Relaxed structures from a DFT study of an As dangling bond (backed by two Ga and one As) near the interface of Al2O3 on As-terminated GaAs(001)

They can include metastable forms and reference structures, such as a clean host or a free molecule. Learned potentials proposed many of the starting structures, and made any amorphous part.

A reaction's end (Al56As56Ga48H5O79, net moment 1 μB), relaxed in r2SCAN:
244
Lattice="11.3358 0 0 0 11.3358 0 -0.0883 -0.3394 31.3893" pbc="T T T"
As 10.328 4.206 0.191
As 3.653 3.544 0.287
As 1.381 6.767 0.279
As 7.518 7.363 0.313
As 0.851 0.402 0.399
As 6.564 0.476 0.47
H 0.125 5.297 0.464
H 8.48 2.259 0.637
As 10.292 10.045 0.609
As 4.807 10.116 0.753
Ga 8.558 5.455 1.543
Ga 5.477 2.484 1.603
Ga 11.329 2.528 1.7
Ga 2.783 5.323 1.702
Ga 0.083 8.118 1.817
Ga 5.873 8.214 1.899
Ga 2.77 11.018 1.903
Ga 8.406 11.039 1.991
As 7.072 3.938 2.934
As 4.27 6.762 3.094
As 9.889 1.203 3.221
As 1.398 3.912 3.2
As 9.897 6.762 3.18
As 4.163 1.18 3.258
As 1.45 9.522 3.284
As 7.145 9.578 3.446
Ga 5.691 5.332 4.483
Ga 8.434 2.626 4.562
Ga 11.3 5.322 4.594
Ga 2.89 8.109 4.642
Ga -0.003 11.031 4.602
Ga 2.79 2.568 4.684
Ga 8.564 8.124 4.734
Ga 5.617 11.066 4.653
As 7.072 1.155 6.013
As 4.276 3.977 6.011
As 9.871 3.953 6.04
As 1.419 6.719 6.02
As 7.062 6.706 6.032
As 1.39 1.099 6.055
As 4.237 9.597 6.051
As 9.957 9.616 6.063
Ga 5.656 2.546 7.443
Ga 11.292 2.507 7.45
Ga 0.032 8.169 7.444
Ga 5.665 8.173 7.442
Ga 8.49 11.04 7.434
Ga 2.84 5.344 7.463
Ga 8.473 5.338 7.485
Ga 2.81 11.008 7.471
As 4.248 1.112 8.853
As 9.894 1.097 8.885
As 1.399 3.915 8.858
As 7.06 3.925 8.895
As 4.242 6.78 8.877
As 9.915 6.774 8.852
As 1.411 9.574 8.884
As 7.082 9.601 8.851
Ga 2.82 2.506 10.287
Ga 8.473 2.508 10.308
Ga -0.027 5.336 10.272
Ga 5.658 5.369 10.294
Ga 2.823 8.176 10.316
Ga 8.496 8.178 10.278
Ga 5.674 11.037 10.273
Ga 11.305 10.974 10.283
As 1.4 1.053 11.667
As 7.092 1.083 11.74
As 4.238 3.958 11.692
As 9.855 3.967 11.705
As 1.393 6.725 11.705
As 7.096 6.76 11.72
As 4.251 9.629 11.683
As 9.877 9.577 11.726
Ga 11.26 2.463 13.005
Ga 5.692 2.579 13.094
Ga 11.267 8.099 13.105
Ga 5.691 8.234 13.071
Ga 2.839 11.022 13.131
Ga 2.807 5.325 13.154
Ga 8.456 5.347 13.233
Ga 8.495 10.991 13.204
As 1.363 3.782 14.428
As 9.956 1.102 14.533
As 4.264 1.203 14.477
As 4.296 6.826 14.489
As 1.385 9.508 14.451
As 7.04 9.555 14.613
As 7.04 3.903 14.672
As 9.91 6.743 14.663
Ga 11.229 5.046 15.899
Ga 2.833 8.19 15.909
Ga 0.116 10.987 15.899
Ga 5.662 11.147 15.901
Ga 2.8 2.506 15.984
Ga 5.489 5.321 16.015
Ga 8.534 2.44 16.073
Ga 8.539 8.236 16.122
As 1.919 6.078 17.001
As 9.586 10.154 17.147
As 3.705 10.207 17.151
As 1.855 0.622 17.393
As 3.701 4.357 17.432
As 7.038 1.035 17.541
As 10.131 3.592 17.492
As 7.051 6.69 17.502
H 5.94 2.121 17.712
H 1.437 6.315 18.417
Al 8.696 5.2 18.584
Al 10.034 9.832 19.415
Al 4.237 10.245 19.501
O 9.733 6.1 19.689
Al 6.39 7.377 19.725
O 10.894 8.318 19.962
O 5.059 8.714 20.02
O 5.308 0.269 20.099
O 8.181 4.32 20.147
O 8.402 10.116 20.123
O 2.23 7.478 20.24
O 2.569 10.297 20.179
Al 7.263 0.11 20.293
O 2.725 1.971 20.282
Al 1.475 0.554 20.421
O 5.471 3.227 20.427
Al 1.185 9.059 20.398
O 0.057 10.641 20.419
O 5.126 6.238 20.459
O 8.254 1.583 20.564
Al 4.44 1.772 20.589
O 0.256 1.946 20.613
O 0.35 4.616 20.624
Al 3.938 7.533 20.713
Al 7.24 3.05 20.812
O 2.837 4.668 20.814
Al 1.541 5.897 20.788
O 7.739 7.729 20.797
Al 1.529 3.253 20.946
Al 9.881 4.742 20.92
Al 9.587 7.407 20.917
Al 4.588 4.678 21.14
Al 9.981 1.642 21.289
Al 7.864 9.22 21.867
O 9.689 3.253 22.068
O 7.198 10.905 22.125
O 9.727 6.04 22.168
O 9.6 8.887 22.155
O 1.06 9.04 22.176
O 1.765 0.6 22.296
O 4.404 1.669 22.362
O 3.761 7.696 22.448
Al 10.929 10.106 22.395
O 10.139 0.387 22.506
O 1.319 6.353 22.51
O 7.004 2.876 22.592
O 1.471 3.427 22.895
O 4.84 4.5 22.857
Al 3.396 0.371 23.038
Al 2.067 7.896 23.026
O 4.129 10.221 22.963
O 6.674 8.507 23.173
Al 4.932 8.789 23.277
Al 8.563 3.04 23.417
Al 5.453 2.575 23.462
Al 1.335 1.782 23.579
Al 1.306 5.045 23.704
Al 7.502 0.205 23.76
Al 9.518 5.919 23.889
O 8.63 1.53 24.238
O 11.193 10.308 24.204
O 6.015 0.908 24.407
O 8.477 4.491 24.36
Al 10.035 0.388 24.542
O 2.735 1.126 24.509
O 8.744 7.375 24.46
O -0.045 1.778 24.62
Al 4.602 5.034 24.588
O 11.083 5.358 24.637
O 2.763 5.586 24.585
O 8.643 10.398 24.575
O 2.05 8.459 24.684
Al 6.73 7.647 24.827
O 4.919 8.22 24.948
O 4.993 3.307 24.966
O 6.275 5.914 25.02
Al 9.107 8.87 25.348
Al 0.77 9.494 25.415
Al 7.479 4.862 25.832
Al 3.481 8.991 25.821
O 4.253 10.58 25.964
Al 5.627 0.34 26.058
Al 2.856 0.53 26.194
O 7.561 8.5 26.268
O 10.71 8.734 26.307
Al -0.037 1.964 26.397
Al 2.744 6.02 26.376
O 1.908 10.332 26.397
O 10.275 0.504 26.524
O 4.153 5.015 26.485
Al 10.806 5.13 26.463
O 8.96 5.592 26.601
Al 4.742 3.367 26.743
O 4.443 1.504 26.85
O 1.681 1.843 26.838
O 10.609 3.467 26.947
O 1.133 5.603 26.922
O 6.974 0.049 27.043
O 6.57 3.817 26.999
O 3.162 7.668 26.975
Al 7.697 8.398 27.997
Al 11.083 8.684 28.131
Al 10.289 0.303 28.299
O 3.716 3.14 28.427
Al 8.811 5.635 28.378
O 7.412 6.721 28.501
Al 1.741 2.375 28.567
O 10.542 5.531 28.599
O 9.377 8.62 28.648
O 1.014 7.602 28.663
O 0.174 10.345 28.67
Al 6.865 0.099 28.782
Al 4.41 1.379 28.765
O 11.127 1.789 28.756
Al 6.829 3.533 28.779
Al 1.045 5.734 28.834
Al 2.937 7.691 28.773
O 8.529 3.977 28.912
O 5.053 -0.276 28.988
O 6.177 1.921 29.013
Al 10.536 3.56 28.955
O 2.898 5.868 29.028
O 2.624 0.891 29.094
O 1.045 3.907 29.093
O 8.787 0.021 29.213
O 7.065 9.503 29.226
O 4.807 7.764 29.302
O 5.669 4.84 29.408
O 2.891 9.412 29.371
Al 3.899 4.476 29.635
Al 1.722 10.74 29.568
Al 6.086 6.561 29.746
Al 4.693 9.52 29.767
Al 8.72 9.701 30.038
H 8.656 1.346 30.618
O 8.295 2.119 31.085

A reaction's end (Al56As56Ga48H5O79, net moment 1 μB), relaxed in r2SCAN:
244
Lattice="11.3358 0 0 0 11.3358 0 -0.0883 -0.3394 31.3893" pbc="T T T"
As 9.655 3.343 0.025
As 3.648 3.576 0.25
As 1.067 6.512 0.264
H 8.21 7.952 0.285
As 1.091 0.452 0.402
H 0.003 5.455 0.493
As 7.17 6.849 0.496
As 10.098 9.971 0.553
As 4.88 10.07 0.715
As 6.506 0.531 1.057
Ga 8.622 5.024 1.545
Ga 11.233 2.36 1.579
Ga 5.346 2.679 1.735
Ga 2.64 5.247 1.703
Ga 11.267 8.088 1.743
Ga 2.815 11.002 1.883
Ga 5.755 8.148 2.025
Ga 8.52 10.828 2.192
As 1.3 3.767 3.147
As 7.047 3.851 3.091
As 9.842 6.609 3.12
As 4.149 6.665 3.13
As 1.419 9.444 3.202
As 4.194 1.098 3.307
As 9.933 1.09 3.307
As 7.106 9.427 3.553
Ga 5.624 5.271 4.548
Ga 8.431 2.467 4.639
Ga 11.268 5.215 4.57
Ga 2.783 8.04 4.648
Ga 0.008 10.907 4.628
Ga 2.723 2.479 4.682
Ga 5.602 10.963 4.744
Ga 8.545 7.928 4.764
As 4.21 3.882 6.03
As 1.358 6.619 6.031
As 1.373 0.995 6.084
As 7.056 1.042 6.087
As 9.847 3.87 6.062
As 7.01 6.606 6.096
As 4.169 9.498 6.073
As 9.935 9.48 6.061
Ga 11.271 2.422 7.464
Ga 5.614 2.463 7.469
Ga 8.444 5.237 7.522
Ga 2.793 5.264 7.481
Ga -0.006 8.067 7.472
Ga 5.621 8.101 7.475
Ga 2.785 10.926 7.513
Ga 8.487 10.914 7.464
As 4.22 1.033 8.888
As 9.877 1.006 8.899
As 1.366 3.834 8.883
As 7.024 3.836 8.923
As 4.203 6.697 8.896
As 9.879 6.688 8.885
As 1.376 9.487 8.905
As 7.053 9.515 8.882
Ga 2.796 2.437 10.314
Ga 8.454 2.423 10.321
Ga 5.631 5.298 10.314
Ga 11.282 5.26 10.296
Ga 2.796 8.103 10.337
Ga 8.469 8.099 10.31
Ga 11.287 10.899 10.308
Ga 5.658 10.968 10.3
As 1.379 0.984 11.69
As 4.213 3.895 11.713
As 9.827 3.894 11.719
As 1.368 6.657 11.724
As 7.067 6.689 11.744
As 9.853 9.511 11.748
As 4.227 9.56 11.698
As 7.074 1.017 11.762
Ga 11.243 2.406 13.019
Ga 5.68 2.526 13.11
Ga 11.251 8.041 13.123
Ga 5.67 8.176 13.09
Ga 2.789 5.27 13.173
Ga 8.481 10.936 13.226
Ga 2.825 10.96 13.15
Ga 8.439 5.286 13.25
As 1.344 3.731 14.442
As 9.941 1.057 14.548
As 4.252 1.15 14.485
As 4.273 6.776 14.508
As 1.37 9.453 14.47
As 7.024 9.504 14.623
As 7.024 3.853 14.69
As 9.896 6.688 14.675
Ga 11.22 5.001 15.918
Ga 2.821 8.145 15.936
Ga 0.102 10.944 15.906
Ga 5.653 11.101 15.911
Ga 2.792 2.461 15.987
Ga 5.479 5.28 16.029
Ga 8.528 2.403 16.088
Ga 8.528 8.192 16.126
As 1.915 6.025 17.024
As 9.564 10.119 17.141
As 3.695 10.175 17.162
As 1.843 0.589 17.394
As 3.697 4.302 17.441
As 7.035 0.997 17.545
As 10.107 3.571 17.516
As 7.034 6.678 17.502
H 5.939 2.086 17.715
H 1.429 6.245 18.446
Al 8.696 5.22 18.586
Al 10.049 9.861 19.41
Al 4.256 10.284 19.505
O 9.743 6.136 19.67
Al 6.407 7.417 19.719
O 10.918 8.35 19.954
O 5.089 8.761 20.023
O 5.318 0.314 20.092
O 8.424 10.163 20.124
O 8.188 4.371 20.158
O 2.256 7.528 20.216
O 2.592 10.34 20.179
Al 7.278 0.153 20.284
O 2.739 2.016 20.252
Al 1.491 0.597 20.399
O 5.489 3.275 20.416
O 5.138 6.285 20.439
Al 1.209 9.101 20.385
O 0.076 10.678 20.397
O 8.26 1.632 20.558
Al 4.454 1.823 20.568
O 0.271 1.99 20.597
O 0.365 4.661 20.604
Al 3.957 7.582 20.705
Al 7.251 3.098 20.819
O 2.854 4.715 20.78
Al 1.559 5.945 20.755
O 7.759 7.773 20.784
Al 1.547 3.3 20.918
Al 9.899 4.785 20.91
Al 9.606 7.446 20.901
Al 4.602 4.728 21.12
Al 9.995 1.688 21.275
Al 7.887 9.266 21.858
O 9.709 3.299 22.055
O 9.621 8.926 22.14
O 7.216 10.951 22.119
O 9.754 6.088 22.155
O 1.082 9.084 22.16
O 1.79 0.649 22.269
O 4.42 1.726 22.341
O 3.778 7.746 22.44
Al 10.948 10.145 22.378
O 10.153 0.425 22.483
O 1.338 6.402 22.48
O 7.021 2.945 22.598
O 4.858 4.584 22.835
O 1.511 3.484 22.861
O 4.164 10.273 22.948
Al 3.419 0.416 23.009
Al 2.083 7.94 23.017
O 6.697 8.553 23.166
Al 4.954 8.836 23.267
Al 8.59 3.098 23.411
Al 1.376 1.842 23.547
Al 5.464 2.624 23.453
Al 1.327 5.095 23.673
Al 7.529 0.258 23.751
Al 9.556 5.986 23.878
O 8.659 1.583 24.221
O 11.22 10.355 24.178
O 6.039 0.98 24.386
O 8.52 4.556 24.353
Al 10.076 0.446 24.51
O 2.765 1.167 24.48
O 8.778 7.436 24.46
O -0.023 1.87 24.555
Al 4.61 5.108 24.563
O 11.119 5.415 24.627
O 2.765 5.654 24.568
O 8.666 10.451 24.571
O 2.064 8.511 24.672
Al 6.75 7.713 24.825
O 4.938 3.369 24.93
O 4.936 8.283 24.942
O 6.302 5.979 25.003
Al 9.133 8.929 25.358
Al 0.787 9.555 25.405
Al 7.522 4.944 25.808
Al 3.491 9.065 25.808
Al 5.643 0.418 26.034
O 4.282 10.645 25.968
Al 2.882 0.602 26.177
Al 0.01 2.053 26.334
O 7.585 8.545 26.28
O 10.739 8.799 26.315
O 10.384 0.55 26.434
Al 2.736 6.093 26.355
O 1.943 10.395 26.364
O 4.158 5.102 26.469
Al 10.841 5.175 26.454
O 9.003 5.674 26.605
Al 4.726 3.442 26.703
O 4.473 1.581 26.829
O 1.732 1.956 26.758
O 10.625 3.521 26.933
O 6.571 3.888 26.917
O 6.969 0.142 27.032
O 1.143 5.675 26.957
O 3.166 7.736 26.962
Al 7.743 8.465 28.012
Al 10.417 0.335 28.197
Al 11.108 8.744 28.156
O 3.716 3.215 28.396
Al 8.861 5.69 28.382
Al 1.757 2.424 28.512
O 7.485 6.795 28.573
Al 4.44 1.466 28.737
O 11.241 1.816 28.671
Al 6.819 3.643 28.683
O 10.563 5.544 28.683
O 1.044 7.671 28.707
O 9.399 8.708 28.655
O 0.272 10.39 28.656
Al 6.944 0.287 28.769
Al 2.966 7.768 28.755
O 8.875 0.046 28.924
O 8.49 4.062 28.875
Al 1.052 5.79 28.909
O 2.677 0.938 28.977
O 6.198 2.053 28.993
Al 10.57 3.557 29.026
O 5.146 -0.135 29.073
O 1.077 3.94 29.129
O 2.912 5.958 29.084
O 4.863 7.811 29.25
O 7.027 9.522 29.238
O 5.641 4.903 29.312
O 3.018 9.48 29.359
Al 3.891 4.539 29.607
Al 1.824 10.799 29.552
Al 6.078 6.584 29.667
Al 4.879 9.578 29.679
Al 8.687 9.936 29.982
O 7.397 0.254 30.763
H 8.026 1.017 30.923

A reaction's end (Al56As56Ga48H5O79, net moment 1 μB), relaxed in r2SCAN:
244
Lattice="11.3358 0 0 0 11.3358 0 -0.0883 -0.3394 31.3893" pbc="T T T"
As 10.203 4.024 0.207
As 3.774 3.552 0.312
As 1.278 6.628 0.289
As 7.516 7.315 0.324
As 0.872 0.377 0.405
H 0.007 5.132 0.388
As 6.673 0.548 0.547
As 10.305 10.027 0.604
As 4.892 10.178 0.736
Ga 8.533 5.397 1.56
Ga 11.31 2.461 1.733
Ga 2.791 5.286 1.709
Ga 5.486 2.425 1.806
Ga 0.067 8.077 1.813
Ga 5.899 8.217 1.896
Ga 2.792 10.986 1.891
Ga 8.463 11.027 2.03
As 7.084 3.921 3.029
As 4.276 6.758 3.09
As 1.404 3.87 3.202
As 9.89 6.719 3.191
As 4.13 1.109 3.339
As 9.919 1.162 3.285
As 1.465 9.479 3.274
As 7.171 9.556 3.46
Ga 5.686 5.33 4.516
Ga 8.458 2.59 4.616
Ga 11.313 5.292 4.599
Ga 0.024 10.986 4.628
Ga 2.774 2.549 4.728
Ga 2.898 8.079 4.653
Ga 5.643 11.016 4.696
Ga 8.572 8.09 4.752
As 7.086 1.121 6.047
As 4.279 3.957 6.033
As 1.43 6.687 6.032
As 1.398 1.061 6.09
As 9.896 3.929 6.068
As 7.069 6.687 6.061
As 4.244 9.558 6.076
As 9.973 9.576 6.082
Ga 5.665 2.522 7.463
Ga 11.303 2.477 7.48
Ga 2.845 5.319 7.485
Ga 8.486 5.312 7.503
Ga 0.046 8.135 7.463
Ga 5.674 8.146 7.473
Ga 2.829 10.978 7.499
Ga 8.508 11.004 7.457
As 4.263 1.086 8.875
As 9.905 1.065 8.908
As 1.411 3.886 8.881
As 7.074 3.899 8.912
As 4.251 6.75 8.899
As 9.928 6.745 8.872
As 1.425 9.542 8.902
As 7.096 9.573 8.873
Ga 2.836 2.48 10.307
Ga 8.486 2.481 10.326
Ga -0.015 5.308 10.291
Ga 5.672 5.341 10.312
Ga 2.836 8.148 10.336
Ga 8.511 8.149 10.297
Ga -0.015 10.944 10.302
Ga 5.691 11.013 10.293
As 1.416 1.025 11.682
As 4.254 3.932 11.708
As 9.867 3.939 11.721
As 1.408 6.697 11.721
As 7.11 6.733 11.735
As 9.892 9.549 11.742
As 4.266 9.603 11.697
As 7.107 1.057 11.758
Ga 11.275 2.437 13.017
Ga 5.709 2.555 13.11
Ga 11.283 8.073 13.12
Ga 5.706 8.208 13.084
Ga 2.856 10.996 13.145
Ga 2.824 5.301 13.168
Ga 8.471 5.322 13.248
Ga 8.512 10.966 13.218
As 1.379 3.757 14.438
As 9.973 1.078 14.543
As 4.28 1.179 14.487
As 4.311 6.802 14.502
As 1.404 9.481 14.461
As 7.056 9.53 14.622
As 7.056 3.88 14.685
As 9.926 6.717 14.674
Ga 11.247 5.021 15.909
Ga 2.851 8.167 15.924
Ga 0.134 10.962 15.905
Ga 5.68 11.124 15.908
Ga 2.817 2.483 15.994
Ga 5.507 5.299 16.026
Ga 8.553 2.417 16.082
Ga 8.556 8.213 16.13
As 1.937 6.053 17.012
As 9.602 10.132 17.148
As 3.725 10.187 17.157
As 1.872 0.599 17.398
As 3.719 4.333 17.441
As 7.059 1.01 17.545
As 10.149 3.571 17.501
As 7.068 6.672 17.507
H 5.961 2.097 17.715
H 1.45 6.285 18.428
Al 8.719 5.189 18.585
Al 10.058 9.82 19.417
Al 4.263 10.236 19.507
O 9.757 6.092 19.686
Al 6.415 7.367 19.73
O 10.923 8.306 19.958
O 5.087 8.705 20.022
O 5.332 0.263 20.098
O 8.204 4.314 20.146
O 8.426 10.107 20.119
O 2.26 7.473 20.233
O 2.595 10.29 20.176
Al 7.289 0.101 20.294
O 2.749 1.966 20.27
Al 1.499 0.548 20.411
O 5.495 3.223 20.421
Al 1.213 9.052 20.394
O 0.082 10.632 20.412
O 5.152 6.229 20.466
O 8.277 1.577 20.558
Al 4.464 1.769 20.583
O 0.279 1.941 20.606
O 0.374 4.61 20.616
Al 3.964 7.525 20.715
Al 7.263 3.043 20.807
O 2.861 4.663 20.806
Al 1.566 5.892 20.778
O 7.765 7.719 20.797
Al 1.553 3.247 20.936
Al 9.906 4.734 20.918
Al 9.614 7.398 20.915
Al 4.61 4.668 21.142
Al 10.004 1.637 21.284
Al 7.891 9.211 21.867
O 9.714 3.246 22.065
O 9.628 8.88 22.147
O 7.224 10.895 22.119
O 9.75 6.032 22.165
O 1.087 9.034 22.171
O 1.792 0.594 22.282
O 4.425 1.673 22.354
O 3.786 7.69 22.45
Al 10.956 10.1 22.389
O 10.164 0.38 22.496
O 1.346 6.349 22.5
O 7.03 2.878 22.584
O 1.498 3.423 22.882
O 4.853 4.483 22.862
O 4.16 10.217 22.942
Al 3.425 0.367 23.025
Al 2.092 7.89 23.023
O 6.699 8.5 23.171
Al 4.958 8.786 23.275
Al 8.586 3.037 23.414
Al 5.48 2.578 23.456
Al 1.36 1.778 23.563
Al 1.334 5.041 23.692
Al 7.525 0.196 23.755
Al 9.536 5.913 23.887
O 8.651 1.522 24.229
O 11.223 10.305 24.193
O 6.029 0.902 24.377
O 8.499 4.484 24.364
O 8.766 7.375 24.448
Al 10.061 0.384 24.53
O 2.761 1.125 24.492
O -0.019 1.776 24.601
Al 4.636 5.026 24.596
O 11.113 5.362 24.622
O 2.788 5.583 24.577
O 8.671 10.388 24.56
O 2.074 8.458 24.68
Al 6.759 7.641 24.827
O 4.945 8.218 24.946
O 5.087 3.315 24.98
O 6.301 5.911 25.027
Al 9.13 8.864 25.344
Al 0.792 9.495 25.409
Al 7.501 4.848 25.848
Al 3.503 8.983 25.813
O 4.257 10.58 25.937
Al 5.631 0.336 26.02
Al 2.87 0.531 26.176
O 7.593 8.485 26.272
O 10.735 8.73 26.301
Al -0.006 1.961 26.38
Al 10.837 5.138 26.441
Al 2.762 6.014 26.366
O 1.92 10.335 26.399
O 10.303 0.5 26.494
O 4.161 4.997 26.483
O 8.999 5.608 26.581
O 4.459 1.505 26.826
O 1.712 1.848 26.816
Al 4.817 3.373 26.763
O 10.651 3.473 26.913
O 1.154 5.614 26.927
O 6.99 -0.01 26.965
O 3.182 7.663 26.972
O 6.611 3.842 27.054
Al 7.732 8.397 28.003
Al 11.108 8.687 28.125
Al 10.307 0.307 28.269
O 3.723 3.127 28.437
Al 8.841 5.622 28.353
Al 1.771 2.377 28.545
O 7.455 6.721 28.513
O 10.565 5.531 28.606
O 9.409 8.63 28.647
Al 6.906 0.1 28.695
Al 4.433 1.361 28.73
O 11.162 1.784 28.705
O 1.034 7.61 28.676
O 0.191 10.349 28.666
O 8.611 3.94 28.827
Al 1.049 5.733 28.848
Al 2.95 7.7 28.767
O 6.203 1.881 28.906
Al 6.871 3.533 28.905
Al 10.539 3.539 28.898
O 5.091 -0.286 28.961
O 8.795 0.027 29.139
O 2.645 0.885 29.082
O 1.051 3.896 29.097
O 2.893 5.883 29.06
O 7.098 9.508 29.232
O 5.622 4.906 29.324
O 4.824 7.785 29.29
O 2.911 9.415 29.389
Al 3.899 4.489 29.614
Al 1.738 10.744 29.559
Al 6.094 6.578 29.723
Al 4.723 9.532 29.755
Al 8.763 9.753 30.002
O 7.007 3.404 30.864
H 7.188 2.481 31.122
H 6.106 3.575 31.244

A reaction's end (Al56As56Ga48H5O79, net moment 1 μB), relaxed in r2SCAN:
244
Lattice="11.3358 0 0 0 11.3358 0 -0.0883 -0.3394 31.3893" pbc="T T T"
H 8.773 2.68 0.009
As 9.893 3.71 0.154
As 3.577 3.555 0.282
As 1.102 6.538 0.308
As 0.852 0.337 0.385
As 7.493 7.272 0.381
As 10.252 10.009 0.541
H 0.044 5.511 0.639
As 4.815 10.102 0.746
As 6.375 0.516 1.342
Ga 8.446 5.34 1.582
Ga 11.239 2.379 1.737
Ga 2.679 5.272 1.741
Ga 5.266 2.665 1.786
Ga 11.312 8.094 1.82
Ga 5.824 8.146 1.918
Ga 2.72 10.942 1.909
Ga 8.513 10.858 2.162
As 7.004 3.904 3.065
As 4.195 6.705 3.117
As 1.301 3.825 3.206
As 9.834 6.67 3.188
As 4.04 1.121 3.345
As 9.884 1.105 3.348
As 1.393 9.447 3.297
As 7.095 9.442 3.535
Ga 8.379 2.533 4.637
Ga 5.601 5.292 4.561
Ga 11.239 5.254 4.616
Ga 2.822 8.04 4.671
Ga 11.307 10.927 4.686
Ga 5.567 10.996 4.691
Ga 2.649 2.496 4.758
Ga 8.507 7.977 4.797
As 4.186 3.902 6.048
As 1.319 1.011 6.149
As 7.014 1.073 6.065
As 9.82 3.89 6.082
As 1.361 6.643 6.051
As 6.988 6.622 6.117
As 4.176 9.527 6.084
As 9.899 9.507 6.104
Ga 11.224 2.444 7.51
Ga 5.592 2.482 7.476
Ga 2.78 5.28 7.506
Ga 8.421 5.258 7.542
Ga -0.016 8.089 7.488
Ga 5.606 8.121 7.493
Ga 2.774 10.936 7.53
Ga 8.445 10.954 7.472
As 4.207 1.048 8.9
As 9.836 1.024 8.928
As 7.005 3.849 8.936
As 1.347 3.852 8.903
As 4.189 6.717 8.915
As 9.868 6.704 8.896
As 1.365 9.501 8.924
As 7.035 9.538 8.896
Ga 8.426 2.442 10.348
Ga 2.781 2.45 10.325
Ga 5.617 5.314 10.326
Ga 11.267 5.278 10.315
Ga 8.458 8.118 10.317
Ga 11.268 10.914 10.318
Ga 5.641 10.984 10.316
Ga 2.783 8.116 10.356
As 1.366 0.995 11.698
As 4.203 3.907 11.722
As 9.814 3.908 11.735
As 1.358 6.668 11.741
As 4.215 9.573 11.714
As 7.056 1.027 11.783
As 7.058 6.703 11.752
As 9.844 9.521 11.759
Ga 11.233 2.417 13.028
Ga 5.665 2.539 13.124
Ga 11.243 8.052 13.136
Ga 5.663 8.187 13.1
Ga 2.782 5.279 13.185
Ga 8.473 10.945 13.236
Ga 2.814 10.973 13.161
Ga 8.428 5.3 13.261
As 1.342 3.735 14.45
As 4.242 1.16 14.498
As 4.271 6.782 14.519
As 1.367 9.46 14.48
As 9.938 1.061 14.555
As 7.021 9.508 14.634
As 7.018 3.862 14.699
As 9.891 6.695 14.683
Ga 11.218 5.006 15.919
Ga 2.82 8.153 15.944
Ga 0.1 10.948 15.916
Ga 5.654 11.111 15.914
Ga 2.786 2.469 16.003
Ga 5.476 5.285 16.04
Ga 8.524 2.407 16.09
Ga 8.529 8.196 16.135
As 1.907 6.037 17.028
As 9.566 10.122 17.151
As 3.704 10.177 17.166
As 1.846 0.585 17.406
As 7.04 1.001 17.548
As 10.119 3.561 17.511
As 3.69 4.315 17.45
As 7.049 6.669 17.508
H 5.942 2.088 17.722
H 1.411 6.256 18.446
Al 8.715 5.208 18.585
Al 10.077 9.841 19.412
Al 4.288 10.263 19.507
O 9.769 6.12 19.664
Al 6.438 7.4 19.728
O 10.951 8.33 19.948
O 5.118 8.74 20.023
O 5.352 0.292 20.096
O 8.451 10.14 20.127
O 2.775 2 20.235
O 8.218 4.352 20.154
O 2.292 7.508 20.211
O 2.622 10.319 20.171
Al 7.309 0.129 20.301
Al 1.525 0.578 20.379
O 5.522 3.258 20.41
Al 1.243 9.08 20.379
O 0.107 10.656 20.394
O 5.174 6.266 20.452
O 8.294 1.609 20.557
Al 4.487 1.805 20.561
O 0.306 1.972 20.59
O 0.399 4.644 20.589
Al 1.592 5.928 20.749
Al 3.989 7.561 20.71
Al 7.284 3.077 20.813
O 2.89 4.701 20.774
O 7.791 7.751 20.791
Al 1.584 3.284 20.899
Al 9.932 4.764 20.9
Al 9.639 7.426 20.9
Al 4.635 4.706 21.124
Al 10.032 1.668 21.271
Al 7.921 9.242 21.869
O 9.743 3.279 22.049
O 9.789 6.063 22.148
O 9.658 8.904 22.137
O 7.254 10.927 22.128
O 1.834 0.626 22.248
O 1.121 9.06 22.154
O 4.449 1.712 22.332
O 3.809 7.72 22.445
Al 10.99 10.119 22.371
O 10.197 0.402 22.478
O 1.372 6.38 22.475
O 7.055 2.925 22.59
O 1.558 3.469 22.838
O 4.886 4.544 22.841
O 4.204 10.248 22.921
Al 3.46 0.391 22.997
Al 2.113 7.917 23.02
O 6.727 8.528 23.173
Al 4.983 8.813 23.272
Al 5.495 2.612 23.444
Al 8.622 3.076 23.405
Al 1.421 1.826 23.511
Al 1.366 5.071 23.663
Al 7.564 0.235 23.762
Al 9.585 5.956 23.87
O 8.7 1.559 24.215
O -0.065 10.332 24.167
O 6.064 0.964 24.362
O 8.546 4.529 24.352
Al 10.125 0.423 24.482
O 2.795 1.15 24.464
O 0.022 1.875 24.514
O 8.817 7.406 24.456
Al 4.643 5.074 24.573
O 11.153 5.381 24.614
O 2.802 5.624 24.567
O 8.711 10.424 24.563
O 2.088 8.473 24.681
Al 6.775 7.683 24.829
O 4.995 3.341 24.942
O 4.96 8.25 24.944
O 6.328 5.948 25.008
Al 9.159 8.901 25.359
Al 0.813 9.529 25.413
Al 7.547 4.914 25.816
Al 3.517 9.033 25.819
O 4.312 10.62 25.92
Al 5.659 0.404 26.006
Al 2.919 0.566 26.152
Al 0.077 2.032 26.284
O 7.619 8.504 26.273
O 10.762 8.771 26.321
O 10.484 0.523 26.378
Al 10.873 5.15 26.434
Al 2.77 6.067 26.355
O 1.988 10.36 26.362
O 4.178 5.059 26.479
O 9.044 5.618 26.607
Al 4.761 3.407 26.719
O 4.484 1.547 26.827
O 1.773 1.902 26.782
O 10.682 3.484 26.915
O 6.601 3.869 26.947
O 1.174 5.642 26.946
O 7.004 0.159 26.974
O 3.206 7.701 26.979
Al 7.778 8.338 28.002
Al 10.502 0.272 28.127
Al 11.12 8.669 28.171
O 3.757 3.164 28.425
Al 8.886 5.628 28.389
Al 1.794 2.374 28.537
O 7.462 6.666 28.505
O 0.329 10.319 28.621
O 8.96 -0.118 28.726
Al 6.987 0.222 28.713
Al 4.48 1.406 28.743
O 11.251 1.771 28.686
Al 6.853 3.597 28.708
O 10.595 5.487 28.666
O 1.076 7.613 28.719
O 9.422 8.561 28.69
Al 3.023 7.713 28.784
Al 10.605 3.521 28.91
O 8.56 3.965 28.879
Al 1.087 5.744 28.892
O 5.173 -0.207 28.996
O 6.236 2 29.003
O 2.697 0.9 29.064
O 1.095 3.895 29.114
O 2.934 5.897 29.103
O 7.016 9.399 29.166
O 4.876 7.737 29.316
O 5.693 4.842 29.405
O 3.054 9.428 29.378
Al 1.85 10.722 29.542
Al 3.931 4.49 29.642
Al 4.96 9.526 29.689
Al 6.143 6.544 29.756
Al 8.659 9.924 29.937
O 7.503 -0.007 30.54
H 8.001 0.758 30.857
